Relaxed point defects in BeZnGe2As4 (Pc)

Each is one defect in a periodic cell, named by the atoms that it adds and removes. Nearby atoms may have rearranged, and its site needn't be the most stable one. Unless it was free, the lattice is the bulk crystal's, which may come from another functional.

One interstitial As atom (As33Be8Ge16Zn8, charge +1), loosely relaxed in r2SCAN:
65
Lattice="7.8038 -6.7518 -0.0003 7.8038 6.7518 -0.0003 -0.0004 0 12.8168" pbc="T T T"
Be 3.877 -2.211 0.033
Be 11.691 -2.157 0.001
Ge 7.824 4.59 0.032
As 5.749 -0.158 1.923
As 6.941 1.839 1.96
As 3.765 -2.437 2.321
As 11.746 -2.197 2.285
As 9.738 1.025 2.42
As 13.82 1.118 2.415
As 1.887 1.157 2.412
As 7.845 -2.192 2.465
As 7.912 4.831 2.508
Be 7.875 -6.593 3.226
Ge 5.815 -3.391 3.23
Be 7.897 -0.027 3.193
Ge 11.805 0.03 3.232
Zn 9.861 -3.342 3.259
Ge 3.739 -0.165 3.265
Zn 9.633 3.293 3.268
Ge 5.943 3.6 3.251
As 7.777 0.022 5.442
As 7.798 -6.721 5.462
As 5.73 -3.407 5.66
As 9.857 -3.383 5.663
As 3.92 0.111 5.667
As 11.742 0.134 5.653
As 5.735 3.342 5.654
As 9.852 3.352 5.671
Ge 7.791 -4.48 6.423
Ge 1.934 -1.073 6.407
Zn 5.868 -1.124 6.406
Ge 9.756 -1.059 6.364
Zn 13.672 -1.111 6.399
Be 3.88 2.241 6.399
Be 11.693 2.241 6.427
Ge 7.794 2.265 6.417
As 3.885 2.291 8.698
As 11.69 2.292 8.716
As 5.971 -1.059 8.837
As 1.835 -1.023 8.842
As 9.66 -1.015 8.802
As 13.785 -1.031 8.823
As 7.808 -4.57 8.884
As 7.807 2.169 8.877
Be 7.807 -6.697 9.611
Ge 5.844 -3.342 9.626
Zn 9.746 -3.31 9.599
Ge 3.907 0.026 9.587
Be 7.821 0.027 9.566
Ge 11.718 0.034 9.603
Ge 5.853 3.435 9.584
Zn 9.741 3.426 9.611
As 7.852 0.006 11.804
As 7.793 -6.69 11.854
As 9.883 -3.296 12.038
As 3.885 -0.086 12.039
As 11.734 -0.06 12.041
As 5.731 3.547 12.018
As 9.847 3.451 12.045
As 5.726 -3.29 12.062
Zn 5.877 1.21 12.502
Ge 7.811 -2.229 12.794
Ge 1.94 1.15 12.791
Ge 9.765 1.132 12.787
Zn 13.673 1.175 12.804

One interstitial As atom (As33Be8Ge16Zn8, charge +3), loosely relaxed in r2SCAN:
65
Lattice="7.8038 -6.7518 -0.0003 7.8038 6.7518 -0.0003 -0.0004 0 12.8168" pbc="T T T"
Be 3.914 -2.169 0.026
Ge 7.818 -2.184 -0.001
Ge 1.957 1.1 0.029
Zn 5.849 1.059 0.058
Ge 9.732 1.099 0.051
As 13.497 -1.019 0.812
As 3.855 -2.22 2.289
As 11.673 -2.258 2.374
As 7.806 -2.104 2.448
As 1.852 1.054 2.446
As 5.944 1.062 2.462
As 9.614 1.064 2.473
As 13.748 1.088 2.496
As 7.807 4.592 2.454
Ge 5.823 -3.279 3.202
Be 0.016 -0.009 3.226
Be 7.771 -0.001 3.237
Zn 9.624 -3.442 3.257
Ge 3.89 0.009 3.258
Ge 11.648 0.037 3.31
Ge 5.856 3.323 3.27
Zn 9.785 3.349 3.262
As 7.779 -0.005 5.472
As 15.586 -0.012 5.464
As 5.718 -3.419 5.622
As 9.862 -3.402 5.661
As 3.902 0.105 5.674
As 11.709 0.112 5.713
As 5.721 3.336 5.683
As 9.833 3.36 5.673
Ge 7.779 -4.508 6.383
Ge 1.922 -1.079 6.418
Zn 5.848 -1.117 6.393
Ge 9.723 -1.088 6.405
Zn 13.667 -1.125 6.399
Be 3.878 2.219 6.413
Ge 7.779 2.243 6.416
Be 11.672 2.236 6.388
As 3.873 2.264 8.703
As 11.687 2.283 8.69
As 7.791 -4.599 8.848
As 5.969 -1.05 8.82
As 13.794 -1.087 8.829
As 9.635 -1.05 8.848
As 1.838 -1.035 8.865
As 7.803 2.151 8.88
Ge 11.736 0.001 9.496
Be 7.78 -6.72 9.602
Zn 9.731 -3.361 9.573
Ge 5.854 -3.337 9.56
Ge 3.907 0.016 9.604
Be 7.804 0.035 9.603
Ge 5.834 3.383 9.585
Zn 9.737 3.404 9.573
As 7.805 0.044 11.851
As 7.83 6.698 11.891
As 9.794 -3.376 12.008
As 5.749 -3.189 11.996
As 3.896 -0.087 12.038
As 11.661 -0.107 11.996
As 10.02 3.345 11.993
As 5.792 3.365 12.055
Zn 13.667 1.346 12.714
Be 11.581 -2.307 12.771
Ge 7.992 4.376 12.766

One interstitial As atom (As33Be8Ge16Zn8, charge -1), loosely relaxed in r2SCAN:
65
Lattice="7.8038 -6.7518 -0.0003 7.8038 6.7518 -0.0003 -0.0004 0 12.8168" pbc="T T T"
Ge 1.954 1.11 0.015
Zn 5.94 1.163 0.035
Zn 13.626 1.161 0.013
Ge 7.848 -2.217 0.062
Be 11.729 -2.215 0.085
As 8.933 1.807 1.977
As 9.783 -0.41 2.176
As 3.885 -2.252 2.27
As 11.855 -2.562 2.357
As 6.143 0.939 2.449
As 1.84 0.967 2.441
As 13.671 0.981 2.44
As 7.798 4.736 2.479
As 7.733 -2.384 2.552
Ge 5.718 -3.528 3.207
Zn 9.79 -3.519 3.232
Ge 3.951 -0.008 3.186
Be 15.539 0.056 3.228
Ge 6.037 3.211 3.224
Be 7.84 -0.281 3.319
Ge 11.815 -0.316 3.321
Zn 9.78 3.587 3.312
As 7.812 -0.086 5.525
As 7.768 6.72 5.473
As 3.918 0.079 5.619
As 5.781 3.269 5.649
As 5.713 -3.466 5.653
As 9.878 -3.467 5.671
As 11.749 0.036 5.717
As 9.885 3.32 5.687
Ge 7.79 -4.534 6.42
Zn 5.826 -1.171 6.403
Ge 9.776 -1.159 6.442
Ge 1.952 -1.082 6.382
Be 3.918 2.174 6.423
Ge 7.816 2.188 6.424
Be 11.719 2.167 6.434
Zn 13.687 -1.2 6.464
As 3.919 2.246 8.725
As 11.72 2.213 8.722
As 5.952 -1.114 8.825
As 1.85 -1.006 8.814
As 7.815 -4.608 8.891
As 9.674 -1.089 8.873
As 13.802 -1.107 8.882
As 7.834 2.105 8.884
Zn 9.764 3.437 9.472
Be 7.812 -6.728 9.643
Ge 5.853 -3.387 9.648
Ge 3.926 -0.004 9.64
Be 7.798 -0.045 9.584
Zn 9.771 -3.386 9.663
Ge 11.735 -0.029 9.674
Ge 5.885 3.356 9.657
As 7.786 0.008 11.806
As 7.776 -6.667 11.885
As 9.899 3.621 11.857
As 5.763 -3.294 12.079
As 9.902 -3.324 12.098
As 11.679 -0.077 12.109
As 3.959 -0.045 12.08
As 5.78 3.454 12.094
Ge 9.696 1.321 12.596
Be 3.922 -2.17 12.799
Ge 7.842 4.59 12.812

One interstitial As atom (As33Be8Ge16Zn8, charge -3), loosely relaxed in r2SCAN:
65
Lattice="7.8038 -6.7518 -0.0003 7.8038 6.7518 -0.0003 -0.0004 0 12.8168" pbc="T T T"
Be 11.79 -2.24 0.003
Ge 9.099 5.022 0.411
As 7.523 3.407 1.131
As 3.761 -2.3 2.201
As 11.681 -2.261 2.278
As 7.774 -2.125 2.422
As 1.779 1.102 2.37
As 5.88 1.094 2.418
As 9.584 1.084 2.362
As 13.716 1.097 2.398
Ge 3.814 -0.033 3.137
Be 7.728 -0.002 3.146
Be 7.73 -6.65 3.208
Ge 5.779 -3.355 3.169
Zn 9.717 -3.364 3.186
Ge 11.646 -0.006 3.161
Zn 9.72 3.305 3.289
As 7.691 4.66 3.325
Ge 5.704 3.346 3.396
As 7.739 -0.05 5.413
As 15.53 -0.001 5.471
As 5.714 -3.438 5.628
As 9.806 -3.414 5.626
As 3.83 0.03 5.586
As 11.7 0.069 5.611
As 9.859 3.235 5.721
As 5.559 3.202 5.811
Ge 1.881 -1.159 6.363
Zn 5.798 -1.151 6.388
Zn 13.603 -1.207 6.414
Ge 9.717 -1.101 6.376
Be 3.731 2.088 6.421
Ge 7.718 2.173 6.416
Be 11.735 2.152 6.42
Ge 7.769 -4.501 6.457
As 3.769 2.154 8.633
As 11.74 2.178 8.673
As 1.809 -1.109 8.804
As 5.943 -1.119 8.825
As 9.64 -1.069 8.832
As 13.759 -1.15 8.833
As 7.791 -4.629 8.909
As 7.738 2.092 8.855
Zn 9.735 3.309 9.446
Ge 5.845 -3.405 9.637
Zn 9.737 -3.375 9.619
Ge 11.736 -0.056 9.632
Ge 3.866 -0.045 9.592
Be 7.785 -0.019 9.611
Be 7.785 6.723 9.602
Ge 5.726 3.285 9.653
As 10.169 3.337 11.789
As 7.837 6.703 11.833
As 7.761 0.051 11.86
As 9.962 -3.259 12.031
As 3.916 -0.123 12.016
As 5.846 -3.337 12.063
As 11.735 -0.134 12.063
As 5.842 3.52 12.06
Be 4.016 -2.265 12.736
Ge 1.928 1.175 12.714
Zn 5.778 1.22 12.746
Ge 9.761 1.161 12.735
Ge 7.878 -2.203 12.769
Zn 13.721 1.082 12.769

One interstitial As atom (As33Be8Ge16Zn8, charge +2, atomic moments summing to 0.6 μB), loosely relaxed in r2SCAN:
65
Lattice="7.8038 -6.7518 -0.0003 7.8038 6.7518 -0.0003 -0.0004 0 12.8168" pbc="T T T"
Be 3.906 -2.196 0.017
Ge 7.817 -2.209 0.001
Zn 5.853 1.047 0.024
Ge 1.946 1.074 0.007
Ge 9.74 1.089 0.034
As 13.453 -1.066 0.938
As 3.874 -2.195 2.292
As 11.652 -2.244 2.389
As 1.835 1.075 2.431
As 5.941 1.077 2.441
As 7.794 4.604 2.438
As 7.788 -2.067 2.454
As 9.615 1.102 2.461
As 13.746 1.185 2.47
Be 7.786 -6.729 3.203
Ge 3.878 0.031 3.233
Be 7.78 0.031 3.217
Zn 9.796 3.39 3.249
Zn 9.582 -3.421 3.26
Ge 5.822 -3.255 3.268
Ge 11.663 0.085 3.295
Ge 5.848 3.33 3.268
As 7.781 0.002 5.457
As 15.582 0.008 5.451
As 5.721 -3.364 5.691
As 9.863 -3.388 5.659
As 3.899 0.119 5.653
As 11.719 0.136 5.707
As 5.731 3.337 5.682
As 9.851 3.373 5.66
Ge 7.776 -4.49 6.396
Ge 1.923 -1.066 6.404
Zn 5.848 -1.074 6.427
Ge 9.733 -1.069 6.402
Zn 13.668 -1.118 6.396
Be 3.876 2.221 6.399
Ge 7.802 2.244 6.398
Be 11.686 2.253 6.408
As 3.867 2.24 8.684
As 11.698 2.258 8.707
As 5.973 -1.055 8.843
As 9.647 -1.067 8.848
As 13.8 -1.121 8.826
As 7.83 2.123 8.848
As 7.797 -4.614 8.86
As 1.84 -1.055 8.853
Ge 11.75 -0.027 9.53
Ge 5.852 3.322 9.545
Zn 9.74 -3.375 9.592
Ge 5.858 -3.349 9.577
Ge 3.902 -0.001 9.609
Be 7.821 0.018 9.611
Be 15.588 0.008 9.607
Zn 9.747 3.385 9.585
As 7.813 0.015 11.858
As 7.796 6.704 11.889
As 9.812 -3.387 12.026
As 5.749 -3.222 12.007
As 3.894 -0.117 12.04
As 11.689 -0.115 12.022
As 5.767 3.3 11.974
As 9.982 3.35 12.007
Be 11.655 -2.35 12.736
Ge 7.904 4.369 12.731
Zn 13.675 1.318 12.774

One interstitial As atom (As33Be8Ge16Zn8, charge -2, atomic moments summing to 0.5 μB), relaxed in r2SCAN:
65
Lattice="7.8038 -6.7518 -0.0003 7.8038 6.7518 -0.0003 -0.0004 0 12.8168" pbc="T T T"
Be 11.751 -2.218 0.031
Ge 9.155 5.01 0.305
As 7.552 3.359 0.919
As 3.748 -2.297 2.228
As 11.632 -2.263 2.31
As 7.749 -2.116 2.44
As 1.768 1.078 2.378
As 5.866 1.096 2.422
As 9.586 1.092 2.374
As 13.707 1.094 2.419
As 7.599 4.597 3.022
Ge 5.764 -3.354 3.177
Zn 9.667 -3.385 3.192
Ge 3.809 -0.029 3.159
Be 7.724 0.01 3.159
Ge 11.637 0.003 3.178
Be 15.522 0.062 3.219
Zn 9.669 3.338 3.309
Ge 5.642 3.32 3.442
As 7.735 -0.036 5.426
As 15.536 -0.009 5.464
As 5.705 -3.437 5.623
As 9.805 -3.425 5.633
As 3.84 0.051 5.609
As 11.69 0.069 5.619
As 9.831 3.267 5.719
As 5.566 3.237 5.838
Ge 7.757 -4.506 6.439
Zn 5.8 -1.153 6.394
Zn 13.615 -1.173 6.418
Ge 1.887 -1.136 6.371
Ge 9.707 -1.105 6.384
Ge 7.715 2.188 6.433
Be 11.715 2.162 6.394
Be 3.747 2.115 6.469
As 11.762 2.177 8.65
As 3.817 2.191 8.702
As 1.823 -1.084 8.805
As 5.954 -1.115 8.829
As 9.643 -1.066 8.838
As 13.778 -1.115 8.842
As 7.807 -4.622 8.897
As 7.774 2.102 8.88
Zn 9.776 3.329 9.413
Ge 5.855 -3.403 9.637
Zn 9.741 -3.363 9.64
Ge 3.887 -0.038 9.605
Be 7.788 -0.018 9.622
Ge 11.734 -0.046 9.635
Be 7.804 6.747 9.603
Ge 5.801 3.338 9.654
As 10.259 3.299 11.745
As 0.046 -0.036 11.828
As 7.78 0.04 11.869
As 9.949 -3.255 12.05
As 3.901 -0.159 12.022
As 5.871 -3.35 12.073
As 11.752 -0.131 12.068
As 5.709 3.424 12.078
Ge 1.938 1.177 12.727
Ge 9.78 1.154 12.741
Be 4.047 -2.286 12.764
Ge 7.877 -2.205 12.793
Zn 5.773 1.127 12.756
Zn 13.733 1.074 12.795

One interstitial Be atom (As32Be9Ge16Zn8, charge +2), loosely relaxed in r2SCAN:
65
Lattice="7.8038 -6.7518 -0.0003 7.8038 6.7518 -0.0003 -0.0004 0 12.8168" pbc="T T T"
Be 3.858 -2.234 -0.001
Be 9.83 -3.394 1.39
As 11.723 -2.257 2.317
As 3.89 -2.23 2.289
As 7.843 -2.178 2.397
As 1.862 1.119 2.371
As 5.996 1.063 2.412
As 9.633 1.075 2.412
As 13.736 1.077 2.412
As 7.806 4.654 2.455
Be 7.77 -6.703 3.203
Ge 5.834 -3.397 3.209
Ge 3.934 0.028 3.211
Be 7.837 -0.028 3.197
Ge 11.666 0.041 3.223
Ge 5.899 3.338 3.23
Zn 9.735 3.382 3.207
Zn 9.782 -3.328 3.56
As 7.782 -0.02 5.445
As 15.591 -0.01 5.446
As 5.721 -3.415 5.641
As 3.911 0.102 5.639
As 11.722 0.094 5.649
As 9.853 3.336 5.631
As 5.734 3.331 5.652
As 9.849 -3.415 5.859
Ge 7.738 -4.539 6.436
Ge 1.936 -1.098 6.384
Zn 5.855 -1.13 6.397
Zn 13.667 -1.132 6.4
Ge 9.731 -1.048 6.429
Be 3.929 2.189 6.437
Ge 7.794 2.236 6.394
Be 11.677 2.215 6.393
As 3.911 2.222 8.718
As 11.668 2.238 8.689
As 1.831 -1.071 8.826
As 5.957 -1.104 8.827
As 13.75 -1.104 8.83
As 7.768 -4.64 8.895
As 9.627 -1.026 8.858
As 7.801 2.132 8.86
Zn 9.742 -3.362 9.431
Ge 5.811 -3.39 9.599
Ge 3.899 -0.037 9.595
Be 7.767 0.012 9.598
Ge 11.707 -0.008 9.61
Ge 5.85 3.364 9.613
Zn 9.734 3.379 9.605
Be 7.783 6.728 9.592
As 7.756 0.037 11.84
As 15.512 -0.044 11.833
As 5.662 -3.374 12.031
As 9.797 -3.391 11.974
As 3.919 -0.138 12.027
As 11.679 -0.129 12.043
As 5.71 3.398 12.045
As 9.833 3.4 12.04
Ge 7.695 -2.224 12.716
Ge 1.895 0.984 12.703
Be 11.688 -2.237 12.796
Zn 5.827 1.125 12.808
Ge 9.727 1.087 12.79
Zn 13.621 1.096 12.808
Ge 7.77 4.48 12.813

One interstitial Be atom (As32Be9Ge16Zn8, charge +1, atomic moments summing to 0.5 μB), loosely relaxed in r2SCAN:
65
Lattice="7.8038 -6.7518 -0.0003 7.8038 6.7518 -0.0003 -0.0004 0 12.8168" pbc="T T T"
Be 3.864 -2.227 0.002
Zn 13.614 1.101 0.005
Be 9.861 -3.403 1.377
As 11.706 -2.293 2.307
As 3.879 -2.237 2.281
As 7.884 -2.16 2.379
As 1.839 1.106 2.358
As 5.995 1.059 2.41
As 9.63 1.086 2.405
As 13.724 1.095 2.425
As 7.802 4.661 2.45
Be 7.757 -6.706 3.194
Ge 5.848 -3.378 3.202
Ge 3.921 0.024 3.194
Be 7.846 -0.023 3.183
Ge 11.667 0.027 3.216
Ge 5.895 3.33 3.22
Zn 9.734 3.382 3.2
Zn 9.772 -3.348 3.551
As 7.787 -0.023 5.437
As 7.787 6.739 5.444
As 3.912 0.1 5.635
As 9.858 3.336 5.625
As 5.713 -3.419 5.65
As 11.722 0.103 5.655
As 5.732 3.327 5.65
As 9.85 -3.419 5.854
Ge 7.733 -4.539 6.437
Ge 1.938 -1.101 6.386
Zn 5.86 -1.131 6.4
Zn 13.663 -1.134 6.398
Ge 9.737 -1.05 6.43
Be 3.933 2.182 6.439
Ge 7.796 2.236 6.39
Be 11.679 2.215 6.406
As 3.907 2.22 8.719
As 11.667 2.237 8.702
As 1.819 -1.069 8.83
As 5.95 -1.104 8.833
As 13.741 -1.104 8.829
As 7.759 -4.639 8.894
As 9.616 -1.032 8.863
As 7.793 2.132 8.858
Zn 9.737 -3.37 9.443
Ge 5.804 -3.39 9.62
Ge 3.89 -0.036 9.604
Be 7.76 0.015 9.605
Ge 11.7 -0.011 9.621
Be 15.575 -0.021 9.597
Ge 5.849 3.364 9.621
Zn 9.732 3.377 9.605
As 7.769 0.042 11.842
As 15.503 -0.041 11.836
As 5.655 -3.376 12.042
As 9.83 -3.39 11.965
As 3.92 -0.129 12.035
As 5.713 3.403 12.049
As 9.854 3.413 12.034
As 11.679 -0.131 12.054
Ge 7.726 -2.223 12.714
Ge 1.889 0.995 12.698
Be 11.69 -2.246 12.805
Zn 5.839 1.128 12.807
Ge 9.729 1.103 12.791
Ge 7.78 4.486 12.812

One interstitial Ge atom (As32Be8Ge17Zn8, charge +2), loosely relaxed in r2SCAN:
65
Lattice="7.8038 -6.7518 -0.0003 7.8038 6.7518 -0.0003 -0.0004 0 12.8168" pbc="T T T"
Be 3.903 -2.233 0.03
Ge 7.774 -2.246 0.017
Ge 9.759 1.109 -0.001
Zn 13.631 1.159 0.01
Ge 7.824 4.492 0.022
Ge 3.933 2.284 1.041
As 3.908 -2.291 2.309
As 11.721 -2.182 2.347
As 1.834 1.015 2.416
As 9.642 1.084 2.433
As 13.778 1.107 2.426
As 7.811 -2.135 2.464
As 5.968 1.084 2.466
As 7.85 4.635 2.478
Ge 5.869 -3.374 3.24
Zn 9.731 -3.378 3.23
Be 7.859 -0.032 3.225
Be 15.55 -0.013 3.243
Ge 3.899 -0.075 3.265
Ge 11.71 0.114 3.26
Ge 5.903 3.421 3.276
Zn 9.756 3.372 3.252
As 7.793 -0.01 5.457
As 7.802 6.743 5.476
As 9.87 -3.424 5.648
As 5.746 -3.42 5.664
As 3.922 0.096 5.678
As 11.729 0.119 5.676
As 5.746 3.331 5.687
As 9.874 3.338 5.666
Ge 7.802 -4.511 6.413
Ge 1.945 -1.102 6.408
Zn 5.872 -1.132 6.406
Ge 9.753 -1.098 6.379
Zn 13.673 -1.126 6.401
Be 3.893 2.212 6.404
Ge 7.814 2.236 6.407
Be 11.703 2.231 6.43
As 3.881 2.233 8.696
As 11.691 2.256 8.712
As 1.844 -1.071 8.849
As 5.977 -1.096 8.835
As 9.653 -1.07 8.823
As 13.757 -1.102 8.83
As 7.803 -4.625 8.88
As 7.816 2.124 8.869
Ge 5.849 -3.382 9.614
Zn 9.752 -3.372 9.577
Ge 3.917 -0.019 9.588
Be 7.813 -0.006 9.573
Ge 11.71 -0.002 9.592
Ge 5.846 3.348 9.567
Zn 9.741 3.379 9.61
Be 7.79 6.739 9.57
As 15.46 -0.06 11.809
As 7.864 -0.031 11.822
As 9.818 -3.359 12.044
As 5.73 -3.325 12.044
As 3.884 -0.116 12.042
As 11.711 -0.07 12.026
As 5.767 3.428 12.024
As 9.871 3.415 12.044
Ge 1.789 0.994 12.721
Zn 5.992 1.056 12.737
Be 11.716 -2.149 12.788

One interstitial Ge atom (As32Be8Ge17Zn8, charge +1, atomic moments summing to 0.6 μB), relaxed in r2SCAN:
65
Lattice="7.8038 -6.7518 -0.0003 7.8038 6.7518 -0.0003 -0.0004 0 12.8168" pbc="T T T"
Be 3.907 -2.261 0.014
Ge 7.79 -2.252 0.01
Be 11.722 -2.162 -0.002
Ge 9.763 1.102 0.002
Zn 13.664 1.13 0.032
Ge 7.823 4.495 0.027
Ge 3.975 2.282 1.041
As 3.906 -2.28 2.295
As 11.708 -2.161 2.323
As 1.804 1.016 2.424
As 9.64 1.111 2.437
As 7.817 -2.115 2.459
As 5.971 1.086 2.467
As 13.767 1.13 2.451
As 7.833 4.655 2.479
Ge 5.872 -3.353 3.228
Zn 9.736 -3.377 3.205
Be 7.862 -0.01 3.216
Ge 5.875 3.433 3.25
Zn 9.747 3.391 3.231
Ge 3.882 -0.058 3.253
Be 15.532 0.004 3.253
Ge 11.703 0.115 3.296
As 7.795 -0.003 5.451
As 15.572 -0.007 5.482
As 9.871 -3.414 5.634
As 9.869 3.345 5.65
As 5.743 -3.409 5.656
As 3.911 0.094 5.673
As 11.723 0.16 5.715
As 5.738 3.332 5.672
Ge 7.8 -4.504 6.408
Ge 1.924 -1.098 6.394
Zn 5.875 -1.126 6.403
Ge 9.757 -1.088 6.385
Zn 13.642 -1.129 6.411
Be 3.89 2.213 6.404
Ge 7.809 2.244 6.401
Be 11.698 2.259 6.452
As 3.881 2.21 8.693
As 11.699 2.263 8.727
As 1.827 -1.078 8.827
As 5.991 -1.109 8.827
As 9.657 -1.075 8.829
As 13.752 -1.112 8.835
As 7.806 -4.636 8.878
As 7.817 2.118 8.861
Ge 5.862 -3.386 9.623
Zn 9.758 -3.384 9.583
Ge 3.91 -0.059 9.568
Be 7.817 -0.009 9.576
Ge 11.713 0.001 9.606
Ge 5.844 3.334 9.574
Zn 9.738 3.378 9.611
Be 7.783 6.729 9.581
As 15.503 -0.058 11.819
As 7.864 -0.03 11.825
As 9.834 -3.371 12.046
As 3.9 -0.167 12.003
As 11.725 -0.077 12.04
As 5.761 3.42 12.038
As 9.865 3.405 12.044
As 5.748 -3.351 12.055
Ge 1.859 0.991 12.748
Zn 5.964 1.029 12.727

As in place of one Be atom (As33Be7Ge16Zn8, charge +3), relaxed in r2SCAN:
64
Lattice="7.8038 -6.7518 -0.0003 7.8038 6.7518 -0.0003 -0.0004 0 12.8168" pbc="T T T"
Be 3.891 -2.218 0.025
Ge 7.714 -2.192 0.045
Ge 1.961 1.034 0.026
Ge 9.681 1.112 0.032
Ge 7.87 4.561 0.036
Zn 5.831 1.043 0.05
Zn 13.76 1.153 0.06
As 3.892 -2.253 2.302
As 1.854 1.027 2.447
As 5.968 1.067 2.444
As 11.668 -2.27 2.492
As 7.791 -2.125 2.486
As 9.632 1.078 2.46
As 13.795 1.1 2.456
As 7.83 4.635 2.489
Zn 9.641 -3.451 3.231
Ge 5.833 -3.363 3.234
Ge 3.914 -0.012 3.238
Be 7.798 -0.006 3.221
Be 15.598 -0.004 3.232
Ge 11.714 0.091 3.221
Ge 5.925 3.34 3.233
Zn 9.762 3.383 3.239
As 7.786 -0.016 5.453
As 7.804 6.734 5.466
As 9.873 -3.417 5.647
As 11.737 0.097 5.647
As 5.738 -3.417 5.66
As 3.929 0.096 5.655
As 5.745 3.332 5.657
As 9.871 3.337 5.655
Ge 7.798 -4.518 6.387
Ge 1.955 -1.098 6.39
Zn 5.868 -1.131 6.403
Ge 9.746 -1.09 6.351
Zn 13.68 -1.13 6.39
Be 3.901 2.207 6.38
Ge 7.81 2.232 6.385
Be 11.698 2.217 6.393
As 3.898 2.228 8.675
As 11.689 2.273 8.696
As 1.851 -1.06 8.83
As 5.973 -1.089 8.831
As 13.799 -1.072 8.828
As 9.633 -1.035 8.799
As 7.807 -4.615 8.861
As 7.826 2.132 8.853
Zn 9.774 -3.34 9.462
Ge 11.715 -0.009 9.501
Ge 5.853 3.378 9.509
Ge 5.854 -3.375 9.601
Be 0.026 0.015 9.594
Ge 3.913 -0.023 9.596
Be 7.792 0.014 9.588
Zn 9.74 3.395 9.597
As 7.799 -6.734 11.84
As 7.781 0.016 11.836
As 9.688 -3.414 11.937
As 5.709 -3.347 12.036
As 3.914 -0.125 12.029
As 11.745 0.079 11.983
As 5.899 3.318 11.987
As 9.874 3.401 12.027
As 11.696 -2.232 12.81

As in place of one Be atom (As33Be7Ge16Zn8, charge +1), relaxed in r2SCAN:
64
Lattice="7.8038 -6.7518 -0.0003 7.8038 6.7518 -0.0003 -0.0004 0 12.8168" pbc="T T T"
Be 3.895 -2.217 0.009
As 11.705 -2.202 0.037
Ge 1.937 1.013 0.007
Zn 13.738 1.195 0.037
Ge 7.824 4.523 0
Zn 5.864 1.031 0.05
As 3.882 -2.257 2.289
As 1.837 1.006 2.436
As 9.648 1.061 2.431
As 13.773 1.076 2.443
As 7.793 -2.139 2.457
As 5.963 1.079 2.454
As 7.785 4.607 2.462
As 11.636 -2.306 2.677
Ge 5.836 -3.376 3.202
Ge 3.909 -0.015 3.225
Be 7.801 -0.013 3.197
Zn 9.734 3.375 3.197
Be 7.781 6.721 3.211
Zn 9.605 -3.482 3.263
Ge 11.707 0.036 3.256
Ge 5.883 3.347 3.283
As 7.801 -0.027 5.439
As 7.793 6.733 5.453
As 5.752 -3.41 5.629
As 3.924 0.093 5.648
As 9.878 3.35 5.617
As 9.858 -3.442 5.663
As 11.736 0.136 5.676
As 5.777 3.307 5.693
Ge 7.783 -4.524 6.407
Ge 1.943 -1.096 6.387
Zn 5.871 -1.128 6.402
Ge 9.757 -1.101 6.365
Zn 13.672 -1.133 6.401
Be 3.908 2.201 6.394
Ge 7.852 2.214 6.395
Be 11.712 2.262 6.378
As 11.704 2.324 8.642
As 3.909 2.235 8.682
As 5.983 -1.082 8.835
As 13.785 -1.063 8.837
As 1.845 -1.045 8.83
As 9.65 -1.032 8.812
As 7.853 2.131 8.84
As 7.803 -4.611 8.868
Zn 9.771 -3.346 9.498
Ge 11.711 0.066 9.504
Ge 5.885 3.369 9.521
Be 7.817 -6.728 9.607
Ge 5.856 -3.366 9.617
Ge 3.918 -0.015 9.604
Be 7.803 0.021 9.601
Zn 9.76 3.406 9.608
As 7.802 0.015 11.848
As 9.686 -3.481 11.941
As 15.577 0.013 11.851
As 11.737 0.19 11.92
As 5.914 3.26 11.944
As 3.921 -0.123 12.041
As 9.871 3.443 12.042
As 5.718 -3.305 12.055
Ge 7.766 -2.224 12.815
Ge 9.71 1.157 12.808

As in place of one Be atom (As33Be7Ge16Zn8, charge +2, atomic moments summing to 0.6 μB), relaxed in r2SCAN:
64
Lattice="7.8038 -6.7518 -0.0003 7.8038 6.7518 -0.0003 -0.0004 0 12.8168" pbc="T T T"
Be 3.892 -2.22 0.014
Ge 7.738 -2.209 0.024
As 11.695 -2.221 0.003
Ge 1.947 1.023 0.017
Ge 9.697 1.136 0.01
Ge 7.847 4.542 0.017
Zn 5.849 1.033 0.052
Zn 13.75 1.18 0.052
As 3.882 -2.257 2.294
As 1.846 1.024 2.444
As 9.64 1.062 2.444
As 7.796 -2.137 2.474
As 5.964 1.072 2.451
As 13.785 1.088 2.453
As 7.805 4.622 2.473
As 11.66 -2.283 2.578
Ge 5.831 -3.369 3.216
Ge 3.909 -0.016 3.229
Be 7.798 -0.013 3.21
Ge 11.713 0.065 3.24
Zn 9.741 3.373 3.207
Be 7.79 6.735 3.222
Zn 9.634 -3.459 3.258
Ge 5.905 3.343 3.258
As 7.793 -0.018 5.447
As 7.798 6.73 5.461
As 5.743 -3.413 5.643
As 3.927 0.092 5.649
As 9.873 3.343 5.628
As 9.866 -3.428 5.666
As 11.736 0.116 5.664
As 5.76 3.32 5.675
Ge 7.787 -4.523 6.396
Ge 1.95 -1.099 6.39
Zn 5.871 -1.13 6.403
Ge 9.75 -1.093 6.362
Zn 13.675 -1.132 6.401
Be 3.905 2.201 6.389
Ge 7.83 2.227 6.391
Be 11.702 2.24 6.385
As 3.905 2.232 8.68
As 11.7 2.295 8.668
As 1.851 -1.05 8.831
As 5.978 -1.085 8.833
As 13.793 -1.067 8.837
As 9.64 -1.033 8.808
As 7.84 2.134 8.848
As 7.808 -4.613 8.861
Zn 9.773 -3.343 9.476
Ge 11.712 0.025 9.505
Ge 5.869 3.374 9.519
Be 7.825 -6.731 9.602
Ge 5.858 -3.371 9.606
Ge 3.918 -0.017 9.603
Be 7.796 0.02 9.596
Zn 9.755 3.403 9.598
As 7.794 0.014 11.844
As 15.587 0.015 11.847
As 9.672 -3.454 11.933
As 5.713 -3.323 12.042
As 3.917 -0.124 12.037
As 11.744 0.144 11.951
As 5.913 3.285 11.967
As 9.871 3.424 12.032
